Relaxed structures: I4/mmm Ca4As2O(103) on Pnma Sb2Se3(100)

3 cells of Ca4As2O(103) on 3 of Sb2Se3(100), with [33-1] along [010]; the film is strained by +4.1% and −3.9% in the plane and +0.5% along its normal. The learned potential PET-MAD placed the film on the substrate, for up to three pairs of terminations. DFT then relaxed up to 6 Å on each side of the interface, with the rest of the substrate held and the rest of the film rigid, and the same atoms of each slab alone.

The interface (42 As, 84 Ca, 21 O, 48 Sb and 72 Se atoms), relaxed in r2SCAN+rVV10:
267
Lattice="-11.9745 0 0 -3.9915 -11.6356 0 0 0 61.44" pbc="T T F"
Se -14.972 -9.415 6.835
Se -10.981 -9.415 6.835
Se -6.989 -9.415 6.835
Sb -12.98 -11.11 7.707
Sb -8.989 -11.11 7.707
Sb -4.997 -11.11 7.707
Se -12.978 -6.355 7.652
Se -8.986 -6.355 7.652
Se -4.995 -6.355 7.652
Se -10.977 -1.552 8.831
Se -6.986 -1.552 8.831
Se -2.994 -1.552 8.831
Sb -10.982 -7.593 8.896
Sb -6.991 -7.593 8.896
Sb -2.999 -7.593 8.896
Sb -12.978 -3.757 9.813
Sb -8.986 -3.757 9.813
Sb -4.995 -3.757 9.813
Se -12.974 -10.143 10.085
Se -8.983 -10.143 10.085
Se -4.991 -10.143 10.085
Se -10.981 -5.22 10.916
Se -6.989 -5.22 10.916
Se -2.998 -5.22 10.916
Sb -10.982 -0.424 11.159
Sb -6.99 -0.424 11.159
Sb -2.999 -0.424 11.159
Se -8.981 -2.251 11.984
Se -4.989 -2.251 11.984
Se -0.998 -2.251 11.984
Se -10.977 -8.068 12.939
Se -6.985 -8.068 12.939
Se -2.994 -8.068 12.939
Sb -12.972 -6.258 13.718
Sb -8.981 -6.258 13.718
Sb -4.989 -6.258 13.718
Se -12.972 -11.002 13.93
Se -8.981 -11.002 13.93
Se -4.989 -11.002 13.93
Se -10.977 -4.331 14.82
Se -6.985 -4.331 14.82
Se -2.994 -4.331 14.82
Sb -14.968 -9.64 15.1
Sb -10.977 -9.64 15.1
Sb -6.985 -9.64 15.1
Sb -8.981 -1.996 15.819
Sb -4.989 -1.996 15.819
Sb -0.998 -1.996 15.819
Se -12.972 -7.304 16.1
Se -8.981 -7.304 16.1
Se -4.989 -7.304 16.1
Se -10.977 -0.633 16.989
Se -6.985 -0.633 16.989
Se -2.994 -0.633 16.989
Sb -10.977 -5.378 17.201
Sb -6.985 -5.378 17.201
Sb -2.994 -5.378 17.201
Se -12.972 -3.567 17.981
Se -8.981 -3.567 17.981
Se -4.989 -3.567 17.981
Se -14.968 -9.385 18.935
Se -10.977 -9.385 18.935
Se -6.985 -9.385 18.935
Sb -12.972 -11.196 19.715
Sb -8.981 -11.196 19.715
Sb -4.989 -11.196 19.715
Se -12.972 -6.451 19.927
Se -8.981 -6.451 19.927
Se -4.989 -6.451 19.927
Se -10.977 -1.487 20.816
Se -6.985 -1.487 20.816
Se -2.994 -1.487 20.816
Sb -10.977 -7.814 21.097
Sb -6.985 -7.814 21.097
Sb -2.994 -7.814 21.097
Sb -12.972 -3.822 21.816
Sb -8.981 -3.822 21.816
Sb -4.989 -3.822 21.816
Se -12.972 -10.149 22.096
Se -8.981 -10.149 22.096
Se -4.989 -10.149 22.096
Se -10.977 -5.184 22.986
Se -6.985 -5.184 22.986
Se -2.994 -5.184 22.986
Sb -10.977 -0.44 23.198
Sb -6.985 -0.44 23.198
Sb -2.994 -0.44 23.198
Se -8.981 -2.251 23.977
Se -4.989 -2.251 23.977
Se -0.998 -2.251 23.977
Se -7.012 -8.136 24.875
Se -3.101 -8.14 24.905
Se -10.841 -8.127 24.977
Sb -12.848 -6.443 25.636
Sb -9.007 -6.412 25.684
Sb -4.893 -5.729 25.711
Se -12.983 -11.124 25.989
Se -9.03 -11.254 26.116
Se -5.095 -11.196 26.135
Se -11.099 -4.582 26.809
Se -6.641 -3.907 26.846
Se -2.858 -4.444 26.903
Sb -14.908 -9.631 26.998
Sb -7.106 -9.596 27.006
Sb -11.024 -10.123 27.426
Se -5.027 -7.223 27.912
Se -13.03 -7.524 28.085
Se -8.817 -7.359 28.187
Sb -5.116 -2.13 28.175
Sb -1.402 -1.33 28.307
Sb -2.942 -5.773 29.135
Sb -6.825 -5.766 29.236
Sb -10.966 -5.464 29.219
Sb -7.454 -0.706 29.224
Se -9.179 -3.574 29.277
Se -11.094 -0.57 29.346
Se -3.157 -0.06 29.691
Se -12.984 -3.882 30.062
Se -4.566 -3.625 30.433
Se -10.303 -10.804 31.073
As -6.095 -7.389 31.271
As -14.9 -10.889 31.357
As -8.369 -3.334 31.504
Ca -11.226 -2.327 31.847
Ca -6.184 -10.277 32.04
Ca -8.806 -6.443 32.208
Ca -4.65 -1.194 32.246
Ca -8.422 -0.55 32.524
Ca -3.53 -8.271 32.566
Ca -6.017 -4.68 32.64
Ca -11.396 -8.627 32.726
Ca -2.075 -4.41 32.695
As -11.456 -5.711 33.592
As -2.107 -1.623 33.724
As -8.762 -9.341 33.829
O -5.045 -9.543 33.981
Ca -15.717 -11.549 34.086
O -7.77 -5.738 34.109
O -10.475 -1.884 34.114
Ca -6.435 -7.662 34.164
Ca -9.192 -3.816 34.162
As -13.285 -9.781 34.474
As -3.887 -5.884 34.471
As -6.544 -2.057 34.461
Ca -6.662 -10.752 35.66
Ca -9.273 -6.91 35.733
Ca -11.994 -2.874 35.704
Ca -10.412 -10.698 35.821
Ca -3.925 -8.783 35.837
Ca -13.109 -6.765 35.811
Ca -3.83 -2.856 35.824
Ca -9.238 -1.014 35.806
Ca -6.617 -4.862 35.852
As -15.78 -11.568 37.154
As -6.467 -7.69 37.154
As -9.128 -3.811 37.154
Ca -13.353 -9.821 37.497
O -2.708 -7.882 37.497
Ca -4.039 -5.942 37.497
O -5.369 -4.004 37.497
Ca -6.7 -2.064 37.497
O -8.03 -0.125 37.497
As -10.922 -8.075 37.84
As -1.609 -4.197 37.84
As -4.269 -0.319 37.84
Ca -10.852 -10.909 39.201
Ca -4.248 -9.006 39.23
Ca -8.144 -8.932 39.178
Ca -13.513 -7.03 39.201
Ca -10.805 -5.053 39.178
Ca -6.909 -5.127 39.23
Ca -4.199 -3.152 39.201
Ca -9.57 -1.248 39.23
Ca -1.491 -1.175 39.178
As -13.443 -9.865 40.564
As -4.13 -5.986 40.564
As -6.79 -2.108 40.564
O -9.684 -10.057 40.908
Ca -11.015 -8.117 40.907
O -12.346 -6.179 40.908
Ca -1.702 -4.239 40.907
O -3.032 -2.3 40.908
Ca -4.363 -0.36 40.907
As -5.924 -10.251 41.251
As -8.585 -6.372 41.251
As -11.246 -2.494 41.251
Ca -11.224 -11.181 42.641
Ca -15.12 -11.107 42.588
Ca -8.515 -9.206 42.612
Ca -13.885 -7.302 42.641
Ca -5.806 -7.228 42.588
Ca -11.176 -5.327 42.612
Ca -4.571 -3.424 42.641
Ca -8.467 -3.35 42.588
Ca -1.862 -1.448 42.612
As -11.106 -8.161 43.975
As -1.792 -4.283 43.975
As -4.453 -0.404 43.975
Ca -6.017 -10.292 44.318
O -7.347 -8.354 44.318
Ca -8.678 -6.414 44.318
O -10.008 -4.476 44.318
Ca -11.339 -2.535 44.318
O -0.695 -0.597 44.318
As -3.586 -8.547 44.661
As -6.247 -4.669 44.661
As -8.908 -0.79 44.661
Ca -15.491 -11.381 46.022
Ca -12.782 -9.403 45.999
Ca -6.177 -7.502 46.022
Ca -3.469 -5.525 45.999
Ca -8.838 -3.624 46.022
Ca -6.13 -1.646 45.999
Ca -8.886 -9.477 46.051
Ca -11.547 -5.599 46.051
Ca -2.234 -1.72 46.051
As -6.107 -10.337 47.385
As -8.768 -6.458 47.385
As -11.429 -2.579 47.385
O -14.323 -10.529 47.729
Ca -3.68 -8.589 47.728
O -5.01 -6.651 47.729
Ca -6.34 -4.71 47.728
O -7.671 -2.772 47.729
Ca -9.002 -0.832 47.728
As -10.562 -10.722 48.072
As -13.223 -6.844 48.072
As -3.91 -2.965 48.072
Ca -7.784 -11.579 49.409
Ca -13.153 -9.677 49.433
Ca -10.445 -7.7 49.409
Ca -3.84 -5.799 49.433
Ca -13.106 -3.821 49.409
Ca -6.501 -1.92 49.433
Ca -6.549 -7.774 49.462
Ca -9.21 -3.895 49.462
Ca -11.871 -0.017 49.462
As -3.778 -8.634 50.807
As -6.439 -4.755 50.807
As -9.1 -0.877 50.807
Ca -10.621 -10.729 51.11
O -11.965 -8.796 51.104
Ca -13.282 -6.85 51.11
O -2.652 -4.918 51.104
Ca -3.969 -2.972 51.11
O -5.313 -1.039 51.104
As -8.223 -8.985 51.48
As -10.884 -5.107 51.48
As -1.571 -1.228 51.48
Ca -5.676 -10.076 52.497
Ca -8.337 -6.197 52.497
Ca -10.998 -2.319 52.497
Ca -13.454 -9.818 52.834
Ca -4.141 -5.939 52.834
Ca -6.802 -2.061 52.834
Ca -10.916 -8.062 53.032
Ca -1.603 -4.183 53.032
Ca -4.264 -0.305 53.032
As -10.854 -10.874 54.021
As -13.515 -6.996 54.021
As -4.202 -3.117 54.021
O -6.74 -10.839 54.29
O -9.401 -6.961 54.29
O -12.062 -3.082 54.29
Ca -8.435 -9.186 54.618
Ca -11.096 -5.308 54.618
Ca -1.782 -1.429 54.618

The strained slab of I4/mmm Ca4As2O(103) alone (42 As, 84 Ca and 21 O atoms), relaxed in r2SCAN+rVV10:
147
Lattice="-11.9745 0 0 -3.9915 -11.6356 0 0 0 38.4" pbc="T T F"
As -15.192 -11.153 7.52
As -5.878 -7.275 7.52
As -8.539 -3.396 7.52
Ca -5.97 -10.149 8.148
Ca -8.631 -6.269 8.148
Ca -11.292 -2.391 8.148
Ca -3.428 -8.459 8.727
Ca -6.088 -4.58 8.726
Ca -8.75 -0.701 8.727
Ca -11.368 -8.483 9.213
Ca -2.055 -4.605 9.212
Ca -4.716 -0.726 9.213
As -8.777 -9.545 9.891
As -11.438 -5.667 9.892
As -2.124 -1.789 9.89
Ca -15.73 -11.538 10.294
O -5.095 -9.616 10.328
Ca -6.416 -7.659 10.294
O -7.756 -5.738 10.329
Ca -9.076 -3.78 10.294
O -10.416 -1.859 10.328
As -13.218 -9.769 10.813
As -3.905 -5.891 10.812
As -6.566 -2.013 10.813
Ca -6.572 -10.676 11.985
Ca -9.233 -6.797 11.985
Ca -11.894 -2.92 11.984
Ca -10.443 -10.668 12.149
Ca -3.905 -8.754 12.065
Ca -13.104 -6.79 12.149
Ca -6.566 -4.876 12.064
Ca -3.79 -2.911 12.149
Ca -9.227 -0.997 12.065
As -15.771 -11.573 13.423
As -6.457 -7.695 13.423
As -9.118 -3.816 13.423
Ca -13.343 -9.826 13.766
O -14.673 -7.888 13.766
Ca -4.029 -5.947 13.766
O -5.36 -4.009 13.766
Ca -6.69 -2.069 13.766
O -8.021 -0.13 13.766
As -10.912 -8.081 14.11
As -1.599 -4.202 14.11
As -4.26 -0.324 14.11
Ca -8.134 -8.937 15.447
Ca -10.795 -5.058 15.447
Ca -1.481 -1.18 15.447
Ca -10.842 -10.914 15.47
Ca -4.238 -9.011 15.499
Ca -13.503 -7.036 15.47
Ca -6.899 -5.132 15.499
Ca -4.19 -3.157 15.47
Ca -9.56 -1.254 15.499
As -13.433 -9.87 16.834
As -4.12 -5.992 16.834
As -6.781 -2.113 16.834
O -9.675 -10.063 17.177
Ca -11.005 -8.123 17.177
O -12.336 -6.184 17.177
Ca -1.692 -4.244 17.177
O -3.022 -2.306 17.177
Ca -4.353 -0.365 17.177
As -5.914 -10.256 17.52
As -8.575 -6.377 17.52
As -11.236 -2.499 17.52
Ca -11.214 -11.186 18.91
Ca -15.11 -11.112 18.858
Ca -8.505 -9.211 18.881
Ca -13.875 -7.307 18.91
Ca -5.796 -7.234 18.858
Ca -11.166 -5.332 18.881
Ca -8.457 -3.355 18.858
Ca -4.562 -3.429 18.91
Ca -1.852 -1.454 18.881
As -11.096 -8.167 20.244
As -1.782 -4.288 20.244
As -4.443 -0.41 20.244
Ca -6.007 -10.298 20.587
O -7.337 -8.359 20.587
Ca -8.668 -6.419 20.587
O -9.998 -4.481 20.587
Ca -11.329 -2.541 20.587
O -0.685 -0.602 20.587
As -3.576 -8.553 20.931
As -6.237 -4.674 20.931
As -8.899 -0.795 20.931
Ca -15.481 -11.386 22.292
Ca -8.877 -9.482 22.32
Ca -12.773 -9.409 22.268
Ca -6.168 -7.507 22.292
Ca -11.538 -5.604 22.32
Ca -3.459 -5.53 22.268
Ca -8.829 -3.629 22.292
Ca -6.12 -1.652 22.268
Ca -2.224 -1.725 22.32
As -6.097 -10.342 23.655
As -8.758 -6.463 23.655
As -11.419 -2.585 23.655
O -14.313 -10.534 23.998
Ca -3.67 -8.594 23.998
O -5 -6.656 23.998
Ca -6.331 -4.716 23.998
O -7.661 -2.777 23.998
Ca -8.992 -0.837 23.998
As -10.553 -10.728 24.341
As -13.214 -6.849 24.341
As -3.9 -2.97 24.341
Ca -7.774 -11.584 25.679
Ca -13.144 -9.682 25.702
Ca -6.539 -7.779 25.731
Ca -10.435 -7.705 25.679
Ca -3.83 -5.804 25.702
Ca -9.2 -3.901 25.731
Ca -13.096 -3.827 25.679
Ca -6.491 -1.925 25.702
Ca -11.861 -0.022 25.731
As -3.768 -8.639 27.076
As -6.429 -4.76 27.076
As -9.09 -0.882 27.076
Ca -10.611 -10.734 27.379
O -11.956 -8.801 27.373
Ca -13.272 -6.856 27.379
O -2.642 -4.923 27.373
Ca -3.959 -2.977 27.379
O -5.303 -1.044 27.373
As -8.214 -8.991 27.75
As -10.875 -5.112 27.75
As -1.561 -1.234 27.75
Ca -5.666 -10.081 28.766
Ca -8.327 -6.203 28.766
Ca -10.988 -2.324 28.766
Ca -13.444 -9.823 29.103
Ca -4.131 -5.945 29.103
Ca -6.792 -2.066 29.103
Ca -10.907 -8.067 29.301
Ca -1.593 -4.189 29.301
Ca -4.254 -0.31 29.301
As -10.844 -10.88 30.29
As -13.505 -7.001 30.29
As -4.192 -3.123 30.29
O -6.731 -10.844 30.56
O -9.392 -6.966 30.56
O -12.053 -3.087 30.56
Ca -8.425 -9.191 30.888
Ca -11.086 -5.313 30.888
Ca -1.773 -1.434 30.888

The interface (42 As, 84 Ca, 21 O, 48 Sb and 72 Se atoms), relaxed in r2SCAN+rVV10:
267
Lattice="-11.9745 0 0 -3.9915 -11.6356 0 0 0 61.44" pbc="T T F"
Se -14.972 -9.415 6.759
Se -10.981 -9.415 6.759
Se -6.989 -9.415 6.759
Sb -12.98 -11.11 7.631
Sb -8.989 -11.11 7.631
Sb -4.997 -11.11 7.631
Se -12.978 -6.355 7.577
Se -8.986 -6.355 7.577
Se -4.995 -6.355 7.577
Sb -10.982 -7.593 8.821
Sb -6.991 -7.593 8.821
Sb -2.999 -7.593 8.821
Se -10.977 -1.552 8.755
Se -6.986 -1.552 8.755
Se -2.994 -1.552 8.755
Sb -12.978 -3.757 9.738
Sb -8.986 -3.757 9.738
Sb -4.995 -3.757 9.738
Se -12.974 -10.143 10.009
Se -8.983 -10.143 10.009
Se -4.991 -10.143 10.009
Se -10.981 -5.22 10.841
Se -6.989 -5.22 10.841
Se -2.998 -5.22 10.841
Sb -10.982 -0.424 11.084
Sb -6.99 -0.424 11.084
Sb -2.999 -0.424 11.084
Se -8.981 -2.251 11.909
Se -4.989 -2.251 11.909
Se -0.998 -2.251 11.909
Se -10.977 -8.068 12.863
Se -6.985 -8.068 12.863
Se -2.994 -8.068 12.863
Sb -12.972 -6.258 13.643
Sb -8.981 -6.258 13.643
Sb -4.989 -6.258 13.643
Se -12.972 -11.002 13.855
Se -8.981 -11.002 13.855
Se -4.989 -11.002 13.855
Se -10.977 -4.331 14.744
Se -6.985 -4.331 14.744
Se -2.994 -4.331 14.744
Sb -14.968 -9.64 15.025
Sb -10.977 -9.64 15.025
Sb -6.985 -9.64 15.025
Sb -8.981 -1.996 15.744
Sb -4.989 -1.996 15.744
Sb -0.998 -1.996 15.744
Se -12.972 -7.304 16.024
Se -8.981 -7.304 16.024
Se -4.989 -7.304 16.024
Se -10.977 -0.633 16.914
Se -6.985 -0.633 16.914
Se -2.994 -0.633 16.914
Sb -10.977 -5.378 17.126
Sb -6.985 -5.378 17.126
Sb -2.994 -5.378 17.126
Se -12.972 -3.567 17.905
Se -8.981 -3.567 17.905
Se -4.989 -3.567 17.905
Se -14.968 -9.385 18.86
Se -10.977 -9.385 18.86
Se -6.985 -9.385 18.86
Sb -12.972 -11.196 19.639
Sb -8.981 -11.196 19.639
Sb -4.989 -11.196 19.639
Se -12.972 -6.451 19.851
Se -8.981 -6.451 19.851
Se -4.989 -6.451 19.851
Se -10.977 -1.487 20.741
Se -6.985 -1.487 20.741
Se -2.994 -1.487 20.741
Sb -10.977 -7.814 21.021
Sb -6.985 -7.814 21.021
Sb -2.994 -7.814 21.021
Sb -12.972 -3.822 21.74
Sb -8.981 -3.822 21.74
Sb -4.989 -3.822 21.74
Se -12.972 -10.149 22.021
Se -8.981 -10.149 22.021
Se -4.989 -10.149 22.021
Se -10.977 -5.184 22.91
Se -6.985 -5.184 22.91
Se -2.994 -5.184 22.91
Sb -10.977 -0.44 23.123
Sb -6.985 -0.44 23.123
Sb -2.994 -0.44 23.123
Se -8.981 -2.251 23.902
Se -4.989 -2.251 23.902
Se -0.998 -2.251 23.902
Se -3.015 -7.82 24.74
Se -7.067 -7.83 25.002
Se -10.974 -7.817 25.066
Se -5.145 -10.862 25.7
Se -12.884 -10.745 25.657
Se -9.024 -10.807 25.767
Sb -4.639 -5.921 25.779
Sb -9.023 -6.154 25.959
Sb -12.895 -5.552 26.198
Sb -14.993 -9.357 26.814
Se -6.916 -4.258 26.878
Sb -7.023 -9.449 27.049
Sb -8.473 -1.407 27.012
Sb -10.936 -9.444 27.063
Se -3.006 -4.306 27.127
Sb -5.605 -1.483 27.069
Se -11.068 -4.316 27.537
Sb -1.134 -1.145 27.662
Se -13.131 -7.56 28.113
Se -4.936 -7.428 28.145
Se -8.955 -7.499 28.276
Se -15.156 -11.584 28.847
Se -7.113 -0.639 29.119
Se -3.045 -0.292 29.12
Sb -6.476 -5.142 29.231
Sb -2.901 -6.65 29.964
Sb -11.052 -6.13 29.972
Se -4.744 -3.489 30.234
Se -9.089 -4.441 30.577
Ca -10.903 -2.148 30.629
Ca -5.211 -10.591 30.949
Ca -8.106 -7.242 31.235
Se -12.726 -4.448 31.476
O -10.454 -7.354 31.63
O -6.737 -8.911 31.743
As -14.589 -8.491 31.751
O -12.123 -0.773 31.819
As -7.887 -0.635 32.002
As -5.428 -4.901 32.086
Ca -11.603 -9.146 32.57
Ca -14.52 -11.405 32.973
Ca -5.26 -7.731 32.956
Ca -8.055 -3.501 33.017
Ca -5.352 -1.814 33.205
Ca -10.648 -5.669 33.321
Ca -2.598 -5.626 33.36
Ca -1.06 -1.907 33.418
Ca -7.706 -9.604 33.601
As -7.904 -6.627 34.384
As -5.164 -10.49 34.594
As -10.482 -2.771 34.602
O -4.171 -6.812 34.847
O -6.819 -2.877 34.821
Ca -14.773 -8.735 34.884
Ca -5.569 -4.878 34.948
Ca -8.167 -0.853 34.876
O -13.626 -10.71 34.982
As -9.656 -10.866 35.222
As -12.365 -6.97 35.209
As -3.085 -3.104 35.18
Ca -12.269 -9.771 36.492
Ca -5.652 -7.972 36.546
Ca -8.422 -3.919 36.543
Ca -11.007 -0.136 36.541
Ca -9.538 -7.797 36.57
Ca -3.022 -5.957 36.605
Ca -12.221 -3.97 36.597
Ca -5.667 -2.036 36.568
Ca -2.884 -0.116 36.59
As -14.878 -8.754 37.92
As -5.564 -4.875 37.92
As -8.225 -0.997 37.92
Ca -9.789 -10.885 38.263
O -11.12 -8.946 38.263
Ca -12.45 -7.006 38.263
O -1.806 -5.068 38.263
Ca -3.137 -3.128 38.263
O -4.467 -1.189 38.263
As -7.359 -9.14 38.606
As -10.02 -5.261 38.606
As -0.706 -1.383 38.606
Ca -4.58 -9.996 39.944
Ca -7.241 -6.117 39.944
Ca -9.902 -2.239 39.944
Ca -12.659 -10.07 39.996
Ca -9.95 -8.095 39.967
Ca -3.345 -6.191 39.996
Ca -12.611 -4.216 39.967
Ca -6.006 -2.312 39.996
Ca -3.297 -0.337 39.967
As -9.88 -10.929 41.33
As -12.54 -7.05 41.33
As -3.227 -3.172 41.33
O -6.121 -11.121 41.674
Ca -7.452 -9.181 41.673
O -8.782 -7.243 41.674
Ca -10.113 -5.303 41.673
O -11.443 -3.364 41.674
Ca -0.799 -1.424 41.673
As -14.335 -11.315 42.017
As -5.021 -7.436 42.017
As -7.682 -3.558 42.017
Ca -4.951 -10.27 43.378
Ca -10.322 -8.366 43.407
Ca -14.217 -8.292 43.354
Ca -7.612 -6.391 43.378
Ca -12.982 -4.488 43.407
Ca -4.904 -4.414 43.354
Ca -10.273 -2.513 43.378
Ca -3.669 -0.609 43.407
Ca -7.565 -0.535 43.354
As -7.542 -9.226 44.741
As -10.203 -5.347 44.741
As -0.89 -1.468 44.741
Ca -14.428 -11.357 45.084
O -3.784 -9.418 45.084
Ca -5.114 -7.478 45.084
O -6.445 -5.54 45.084
Ca -7.776 -3.599 45.084
O -9.106 -1.661 45.084
As -11.997 -9.611 45.428
As -2.684 -5.733 45.428
As -5.345 -1.854 45.428
Ca -9.219 -10.467 46.765
Ca -5.323 -10.541 46.817
Ca -14.588 -8.566 46.788
Ca -7.984 -6.663 46.817
Ca -11.88 -6.589 46.765
Ca -5.275 -4.688 46.788
Ca -10.645 -2.784 46.817
Ca -2.567 -2.71 46.765
Ca -7.936 -0.809 46.788
As -14.518 -11.401 48.151
As -5.205 -7.522 48.151
As -7.866 -3.643 48.151
O -10.76 -11.593 48.495
Ca -12.091 -9.653 48.494
O -13.421 -7.715 48.495
Ca -2.777 -5.774 48.494
O -4.107 -3.836 48.495
Ca -5.438 -1.896 48.494
As -9.66 -7.908 48.838
As -12.321 -4.029 48.838
As -3.007 -0.151 48.838
Ca -14.982 -8.803 50.106
Ca -5.669 -4.925 50.106
Ca -8.33 -1.046 50.106
Ca -9.544 -10.722 50.179
Ca -12.204 -6.843 50.179
Ca -2.891 -2.965 50.179
Ca -6.892 -8.806 50.26
Ca -9.553 -4.928 50.26
Ca -12.214 -1.049 50.26
As -12.207 -9.704 51.444
As -2.894 -5.826 51.444
As -5.555 -1.947 51.444
O -8.37 -9.871 51.933
O -11.031 -5.992 51.933
O -1.718 -2.114 51.933
Ca -9.699 -7.941 51.951
Ca -12.36 -4.062 51.951
Ca -3.047 -0.184 51.951
As -4.687 -9.943 52.363
As -7.348 -6.064 52.363
As -10.009 -2.186 52.363
Ca -14.068 -11.005 53.029
Ca -4.754 -7.126 53.029
Ca -7.415 -3.248 53.029
Ca -10.022 -11.016 53.511
Ca -12.683 -7.137 53.511
Ca -3.37 -3.259 53.511
Ca -7.476 -9.319 54.096
Ca -10.137 -5.441 54.096
Ca -0.824 -1.562 54.096
As -10.221 -8.318 54.743
As -12.882 -4.439 54.743
As -3.569 -0.561 54.743

The strained slab of I4/mmm Ca4As2O(103) alone (42 As, 84 Ca and 21 O atoms), relaxed in r2SCAN+rVV10:
147
Lattice="-11.9745 0 0 -3.9915 -11.6356 0 0 0 38.4" pbc="T T F"
Ca -5.264 -10.393 7.524
Ca -7.924 -6.513 7.525
Ca -10.586 -2.635 7.525
O -6.946 -8.735 7.859
O -9.607 -4.856 7.859
O -12.269 -0.978 7.859
As -14.793 -8.688 8.088
As -5.48 -4.809 8.088
As -8.141 -0.93 8.088
Ca -14.72 -11.492 9.058
Ca -5.405 -7.613 9.056
Ca -8.066 -3.734 9.056
Ca -12.185 -9.739 9.305
Ca -2.872 -5.859 9.307
Ca -5.534 -1.98 9.309
Ca -7.985 -9.477 9.672
Ca -10.646 -5.599 9.672
Ca -1.333 -1.721 9.672
As -5.453 -10.578 10.671
As -8.114 -6.7 10.67
As -10.775 -2.821 10.67
O -13.687 -10.769 11.01
Ca -3.048 -8.83 10.988
O -4.373 -6.89 11.009
Ca -5.71 -4.952 10.988
O -7.034 -3.012 11.009
Ca -8.371 -1.073 10.988
As -9.895 -10.932 11.316
As -12.556 -7.053 11.316
As -3.243 -3.174 11.317
Ca -12.498 -9.893 12.689
Ca -5.875 -7.968 12.671
Ca -9.778 -7.913 12.73
Ca -3.185 -6.015 12.689
Ca -8.536 -4.089 12.671
Ca -12.44 -4.035 12.73
Ca -5.846 -2.137 12.69
Ca -11.197 -0.209 12.672
Ca -3.126 -0.158 12.73
As -3.099 -8.836 14.049
As -5.76 -4.957 14.049
As -8.421 -1.079 14.049
Ca -9.985 -10.967 14.392
O -11.316 -9.028 14.392
Ca -12.646 -7.088 14.392
O -2.002 -5.15 14.392
Ca -3.333 -3.21 14.392
O -4.663 -1.271 14.392
As -7.555 -9.222 14.735
As -10.216 -5.343 14.735
As -0.902 -1.464 14.735
Ca -12.855 -10.152 16.125
Ca -4.776 -10.078 16.073
Ca -10.146 -8.176 16.096
Ca -3.541 -6.273 16.125
Ca -7.437 -6.199 16.073
Ca -12.807 -4.298 16.096
Ca -6.202 -2.394 16.125
Ca -10.098 -2.321 16.073
Ca -3.493 -0.419 16.096
As -10.076 -11.011 17.459
As -12.737 -7.132 17.459
As -3.423 -3.254 17.459
O -6.317 -11.203 17.803
Ca -7.648 -9.263 17.802
O -8.978 -7.325 17.803
Ca -10.309 -5.385 17.802
O -11.639 -3.446 17.803
Ca -0.995 -1.506 17.802
As -14.531 -11.397 18.146
As -5.217 -7.518 18.146
As -7.878 -3.639 18.146
Ca -5.147 -10.351 19.507
Ca -14.413 -8.374 19.483
Ca -10.518 -8.448 19.536
Ca -7.808 -6.473 19.507
Ca -13.178 -4.57 19.536
Ca -5.1 -4.496 19.483
Ca -10.469 -2.595 19.507
Ca -3.865 -0.691 19.536
Ca -7.761 -0.617 19.483
As -7.738 -9.307 20.87
As -10.399 -5.429 20.87
As -1.086 -1.55 20.87
Ca -14.624 -11.438 21.213
O -3.98 -9.5 21.213
Ca -5.311 -7.56 21.213
O -6.641 -5.621 21.213
Ca -7.972 -3.681 21.213
O -9.302 -1.743 21.213
As -12.193 -9.693 21.556
As -2.88 -5.815 21.556
As -5.541 -1.936 21.556
Ca -5.519 -10.623 22.946
Ca -9.415 -10.549 22.894
Ca -14.784 -8.648 22.917
Ca -12.076 -6.671 22.894
Ca -8.18 -6.745 22.946
Ca -5.471 -4.77 22.917
Ca -10.841 -2.866 22.946
Ca -2.763 -2.792 22.894
Ca -8.132 -0.891 22.917
As -14.714 -11.482 24.28
As -5.401 -7.604 24.28
As -8.062 -3.725 24.28
Ca -12.287 -9.735 24.623
O -13.617 -7.797 24.624
Ca -2.973 -5.856 24.623
O -4.303 -3.918 24.624
Ca -5.634 -1.978 24.623
O -6.964 -0.04 24.624
As -9.856 -7.99 24.967
As -12.517 -4.111 24.967
As -3.204 -0.233 24.967
Ca -3.204 -8.885 26.235
Ca -5.865 -5.007 26.235
Ca -8.526 -1.128 26.235
Ca -9.74 -10.803 26.308
Ca -12.4 -6.925 26.308
Ca -3.087 -3.046 26.308
Ca -7.088 -8.888 26.389
Ca -9.749 -5.01 26.389
Ca -0.436 -1.131 26.389
As -12.403 -9.786 27.573
As -3.09 -5.907 27.573
As -5.751 -2.029 27.573
O -8.566 -9.953 28.062
Ca -9.895 -8.023 28.08
O -11.227 -6.074 28.062
Ca -12.556 -4.144 28.08
O -1.914 -2.195 28.062
Ca -3.243 -0.266 28.08
As -4.883 -10.025 28.492
As -7.544 -6.146 28.492
As -10.205 -2.268 28.492
Ca -14.264 -11.086 29.157
Ca -4.95 -7.208 29.157
Ca -7.611 -3.329 29.157
Ca -10.218 -11.098 29.64
Ca -12.879 -7.219 29.64
Ca -3.566 -3.341 29.64
Ca -7.672 -9.401 30.225
Ca -10.333 -5.523 30.225
Ca -1.02 -1.644 30.225
As -10.417 -8.4 30.872
As -13.078 -4.521 30.872
As -3.765 -0.643 30.872
